Relaxed structures: Pbcn Mo2C(101) on Pnma PdGe(011)

1 cell of Mo2C(101) on 1 of PdGe(011), with [010] along [100]; the film is strained by +2.7% and −4.6% in the plane and +1.5% along its normal. The learned potential PET-MAD placed the film on the substrate, for up to three pairs of terminations. DFT then relaxed up to 6 Å on each side of the interface, with the rest of the substrate held and the rest of the film rigid, and the same atoms of each slab alone.

The interface (14 C, 16 Ge, 28 Mo and 16 Pd atoms), relaxed in r2SCAN+rVV10:
74
Lattice="5.7658 0 0 0 7.217 0 0 0 38.4" pbc="T T F"
Ge 1.898 0.418 7.355
Ge 0.997 4.028 7.351
Pd 2.859 2.593 8.212
Pd 0.03 6.201 8.206
Pd 0.079 1.876 8.448
Pd 2.811 5.485 8.454
Ge 3.95 0.41 9.137
Ge 4.706 4.018 9.139
Ge 1.784 2.065 10.343
Ge 1.099 5.673 10.342
Pd 5.719 0.582 11.137
Pd 2.931 4.191 11.14
Pd 0.007 3.562 11.47
Pd 2.877 7.171 11.469
Ge 3.948 2.083 12.291
Ge 4.701 5.692 12.291
Ge 1.07 0.169 13.371
Ge 1.81 3.779 13.381
Pd 5.737 2.291 14.191
Pd 2.906 5.908 14.174
Pd 0.041 5.289 14.54
Pd 2.844 1.661 14.55
Ge 3.986 3.806 15.334
Ge 4.636 0.165 15.395
Ge 1.033 1.834 16.436
Ge 1.832 5.437 16.492
Pd 5.755 3.983 17.211
Pd 2.874 0.326 17.346
Pd 2.923 3.317 17.503
Pd 0.011 6.885 17.523
Ge 3.95 5.59 18.622
Ge 4.206 1.685 18.99
Mo 0.995 1.881 19.026
Mo 5.492 3.998 20.045
Mo 2.567 4.039 20.199
C 1.118 5.497 20.218
C 2.535 1.912 20.338
Mo 2.537 7.016 20.515
Mo 5.486 6.972 20.593
Mo 1.054 2.037 21.815
Mo 3.929 2.081 21.845
C 3.955 7.152 22.021
C 5.41 3.567 22.084
Mo 3.93 5.033 22.327
Mo 1.059 5.094 22.359
Mo 5.425 0.078 23.522
Mo 2.558 0.09 23.581
C 2.545 5.19 23.841
C 1.086 1.568 23.861
Mo 2.558 3.055 24.101
Mo 5.452 3.111 24.145
Mo 1.068 5.333 25.322
Mo 3.959 5.362 25.361
C 3.962 3.251 25.613
C 5.426 6.857 25.614
Mo 3.959 1.138 25.858
Mo 1.068 1.16 25.899
Mo 2.575 3.413 27.14
Mo 5.446 3.379 27.069
C 2.535 1.306 27.402
C 1.097 4.888 27.384
Mo 2.526 6.42 27.605
Mo 5.434 6.39 27.656
Mo 3.973 1.5 28.928
Mo 1.08 1.525 28.951
C 3.958 6.557 29.114
C 5.403 2.987 29.248
Mo 3.97 4.43 29.281
Mo 1.065 4.472 29.42
Mo 5.621 6.835 30.359
Mo 2.576 6.512 30.578
Mo 2.615 2.378 30.906
C 2.63 4.457 30.883
C 1.254 0.917 31.074

The strained slab of Pbcn Mo2C(101) alone (14 C and 28 Mo atoms), relaxed in r2SCAN+rVV10:
42
Lattice="5.7658 0 0 0 7.217 0 0 0 25.6" pbc="T T F"
Mo 0.594 1.777 6.911
C 2.496 1.817 7.634
C 1.152 5.458 7.601
Mo 5.432 3.998 7.689
Mo 2.595 3.97 7.8
Mo 2.483 6.987 8.212
Mo 5.602 6.951 8.331
Mo 3.908 2.061 9.254
Mo 1.085 2.045 9.367
C 3.978 7.157 9.622
C 5.406 3.554 9.673
Mo 3.93 5.008 9.882
Mo 1.073 5.076 9.924
Mo 2.55 0.07 11.136
Mo 5.415 0.09 11.113
C 1.103 1.562 11.436
C 2.543 5.174 11.41
Mo 2.577 3.051 11.68
Mo 5.45 3.085 11.715
Mo 1.071 5.322 12.898
Mo 3.962 5.351 12.937
C 3.965 3.24 13.189
C 5.429 6.846 13.19
Mo 3.962 1.127 13.434
Mo 1.071 1.149 13.476
Mo 5.449 3.368 14.645
Mo 2.578 3.403 14.717
C 2.538 1.295 14.979
C 1.1 4.877 14.961
Mo 2.529 6.41 15.181
Mo 5.437 6.379 15.232
Mo 1.083 1.514 16.527
Mo 3.976 1.489 16.504
C 3.962 6.546 16.691
C 5.406 2.976 16.824
Mo 3.973 4.419 16.858
Mo 1.068 4.461 16.997
Mo 5.624 6.824 17.936
Mo 2.579 6.501 18.155
Mo 2.618 2.367 18.483
C 2.633 4.446 18.46
C 1.257 0.906 18.65

The interface (14 C, 16 Ge, 28 Mo and 16 Pd atoms), relaxed in r2SCAN+rVV10:
74
Lattice="5.7658 0 0 0 7.217 0 0 0 38.4" pbc="T T F"
Ge 1.898 0.418 7.449
Ge 0.997 4.028 7.446
Pd 2.859 2.593 8.306
Pd 0.03 6.201 8.3
Pd 0.079 1.876 8.542
Pd 2.811 5.485 8.548
Ge 3.95 0.41 9.231
Ge 4.706 4.018 9.234
Ge 1.784 2.065 10.437
Ge 1.099 5.673 10.437
Pd 5.719 0.582 11.232
Pd 2.931 4.191 11.235
Pd 0.007 3.562 11.564
Pd 2.877 7.171 11.563
Ge 3.948 2.083 12.385
Ge 4.701 5.692 12.385
Ge 1.067 0.193 13.474
Ge 1.815 3.772 13.481
Pd 2.906 5.925 14.277
Pd 5.748 2.303 14.355
Pd 2.861 1.648 14.64
Pd 0.024 5.264 14.605
Ge 3.944 3.815 15.411
Ge 4.687 0.172 15.512
Ge 1.718 5.489 16.513
Ge 1.042 1.802 16.659
Pd 5.753 3.895 17.269
Pd 2.914 0.423 17.357
Pd 2.9 3.314 17.558
Pd 5.73 6.933 17.754
Ge 3.197 5.637 18.652
Ge 4.639 1.792 18.77
Mo 4.676 4.072 19.868
C 1.757 1.897 19.996
Mo 1.672 3.922 19.998
C 0.329 5.552 19.95
Mo 1.688 7.106 20.292
Mo 4.619 6.938 20.44
Mo 0.209 2.006 21.498
Mo 3.08 2.072 21.604
C 4.578 3.559 21.84
C 3.087 7.169 21.82
Mo 3.108 5.036 22.095
Mo 0.222 5.089 22.136
Mo 1.699 0.084 23.339
Mo 4.583 0.077 23.291
C 0.236 1.584 23.553
C 1.702 5.184 23.597
Mo 1.697 3.051 23.866
Mo 4.599 3.114 23.889
Mo 0.225 5.326 25.07
Mo 3.116 5.355 25.109
C 3.119 3.245 25.361
C 4.583 6.85 25.362
Mo 3.116 1.131 25.606
Mo 0.225 1.153 25.648
Mo 4.598 3.373 26.84
Mo 1.715 3.416 26.872
C 1.698 1.295 27.108
C 0.244 4.883 27.157
Mo 1.682 6.403 27.37
Mo 4.595 6.396 27.409
Mo 0.261 1.403 28.629
Mo 3.099 1.473 28.652
C 4.596 2.957 28.901
C 3.097 6.556 28.875
Mo 3.112 4.453 29.106
Mo 0.208 4.506 29.231
Mo 4.693 6.853 30.16
Mo 1.636 6.607 30.329
Mo 1.78 2.517 30.728
C 1.75 4.564 30.705
Mo 4.555 2.314 30.789
C 0.362 0.974 30.943

The strained slab of Pbcn Mo2C(101) alone (14 C and 28 Mo atoms), relaxed in r2SCAN+rVV10:
42
Lattice="5.7658 0 0 0 7.217 0 0 0 25.6" pbc="T T F"
C 0.381 5.512 7.189
C 1.747 1.841 7.406
Mo 4.467 4.268 7.375
Mo 1.7 3.893 7.487
Mo 1.688 7.07 7.787
Mo 4.759 6.878 8.054
Mo 0.214 2.01 8.947
Mo 3.111 2.034 9.034
C 4.58 3.537 9.227
C 3.091 7.155 9.268
Mo 3.105 5.03 9.54
Mo 0.263 5.061 9.482
Mo 1.674 0.062 10.767
Mo 4.561 0.118 10.751
C 0.249 1.593 11.005
C 1.686 5.171 11.044
Mo 1.708 3.048 11.312
Mo 4.589 3.105 11.313
Mo 0.22 5.315 12.512
Mo 3.111 5.343 12.551
C 3.114 3.233 12.803
C 4.578 6.839 12.804
Mo 3.111 1.12 13.048
Mo 0.22 1.142 13.09
Mo 1.71 3.404 14.314
Mo 4.593 3.361 14.282
C 1.693 1.283 14.55
C 0.24 4.872 14.599
Mo 1.677 6.392 14.812
Mo 4.59 6.385 14.851
Mo 0.256 1.392 16.071
Mo 3.095 1.462 16.094
C 4.591 2.946 16.344
C 3.093 6.545 16.317
Mo 3.108 4.441 16.548
Mo 0.204 4.495 16.673
Mo 4.689 6.841 17.602
Mo 1.631 6.596 17.771
C 1.746 4.553 18.147
Mo 4.55 2.303 18.231
Mo 1.776 2.506 18.17
C 0.357 0.963 18.385

The interface (14 C, 16 Ge, 28 Mo and 16 Pd atoms), relaxed in r2SCAN+rVV10:
74
Lattice="5.7658 0 0 0 7.217 0 0 0 38.4" pbc="T T F"
Ge 1.898 0.418 7.244
Ge 0.997 4.028 7.24
Pd 2.859 2.593 8.101
Pd 0.03 6.201 8.095
Pd 0.079 1.876 8.337
Pd 2.811 5.485 8.343
Ge 3.95 0.41 9.026
Ge 4.706 4.018 9.028
Ge 1.784 2.065 10.232
Ge 1.099 5.673 10.231
Pd 5.719 0.582 11.027
Pd 2.931 4.191 11.03
Pd 0.007 3.562 11.359
Pd 2.877 7.171 11.358
Ge 3.948 2.083 12.18
Ge 4.701 5.692 12.18
Ge 1.085 0.176 13.273
Ge 1.84 3.797 13.284
Pd 5.756 2.311 14.101
Pd 2.919 5.93 14.144
Pd 2.868 1.67 14.379
Pd 0.023 5.243 14.403
Ge 4.79 0.196 15.272
Ge 3.939 3.773 15.273
Ge 0.994 1.908 16.428
Ge 1.73 5.506 16.368
Pd 2.922 0.425 16.905
Pd 5.67 4.071 17.177
Pd 2.84 3.294 17.495
Pd 0.038 7.072 17.701
Ge 3.768 5.659 18.137
Ge 4.971 2.115 18.737
Mo 2.316 0.589 19.534
C 2.325 2.682 19.581
C 0.906 6.338 19.584
Mo 2.304 4.691 19.967
Mo 5.348 4.851 20.01
Mo 0.793 2.509 21.074
Mo 3.715 2.478 21.175
C 5.182 1.018 21.422
C 3.774 4.641 21.372
Mo 0.823 6.77 21.671
Mo 3.741 6.789 21.654
Mo 2.329 4.461 22.906
Mo 5.206 4.488 22.866
C 0.862 2.983 23.139
C 2.329 6.587 23.144
Mo 2.338 1.497 23.417
Mo 5.242 1.458 23.483
Mo 0.855 6.436 24.636
Mo 3.734 6.434 24.678
C 3.732 1.333 24.932
C 5.195 4.944 24.933
Mo 0.837 3.424 25.219
Mo 3.729 3.446 25.177
Mo 2.315 1.179 26.433
Mo 5.214 1.193 26.397
C 2.309 3.296 26.686
C 0.858 6.89 26.678
Mo 2.32 5.41 26.981
Mo 5.216 5.385 27.001
Mo 3.677 3.127 28.238
Mo 0.852 3.166 28.185
C 5.167 1.653 28.423
C 3.748 5.268 28.487
Mo 0.889 0.187 28.725
Mo 3.701 0.154 28.851
Mo 5.293 5.031 29.864
Mo 2.231 5.101 29.88
Mo 2.395 2.092 30.36
Mo 5.203 2.108 30.4
C 0.911 3.552 30.436
C 2.324 7.153 30.444
Mo 0.465 7.058 31.167

The strained slab of Pbcn Mo2C(101) alone (14 C and 28 Mo atoms), relaxed in r2SCAN+rVV10:
42
Lattice="5.7658 0 0 0 7.217 0 0 0 25.6" pbc="T T F"
C 1.087 6.137 6.936
C 2.428 2.562 7.149
Mo 2.36 0.482 7.203
Mo 2.395 4.597 7.473
Mo 5.378 4.914 7.638
Mo 0.873 2.561 8.619
Mo 3.801 2.523 8.716
C 5.244 1.07 8.797
C 3.77 4.665 8.909
Mo 0.909 6.83 9.03
Mo 3.837 6.813 9.097
Mo 2.359 4.515 10.397
Mo 5.229 4.464 10.363
C 0.923 2.992 10.64
C 2.364 6.635 10.592
Mo 2.394 1.512 10.892
Mo 5.275 1.48 10.954
Mo 0.889 6.455 12.104
Mo 3.76 6.44 12.172
C 3.777 1.333 12.418
C 5.241 4.944 12.419
Mo 0.883 3.424 12.705
Mo 3.774 3.446 12.663
Mo 2.361 1.178 13.919
Mo 5.26 1.193 13.883
C 2.354 3.296 14.172
C 0.904 6.889 14.164
Mo 2.366 5.409 14.467
Mo 5.261 5.384 14.487
Mo 3.723 3.127 15.724
Mo 0.898 3.166 15.671
C 5.213 1.653 15.909
C 3.793 5.268 15.973
Mo 0.935 0.187 16.211
Mo 3.746 0.154 16.336
Mo 5.338 5.031 17.35
Mo 2.277 5.101 17.366
Mo 2.44 2.091 17.846
Mo 5.248 2.108 17.886
C 0.956 3.552 17.922
C 2.369 7.152 17.93
Mo 0.51 7.058 18.653
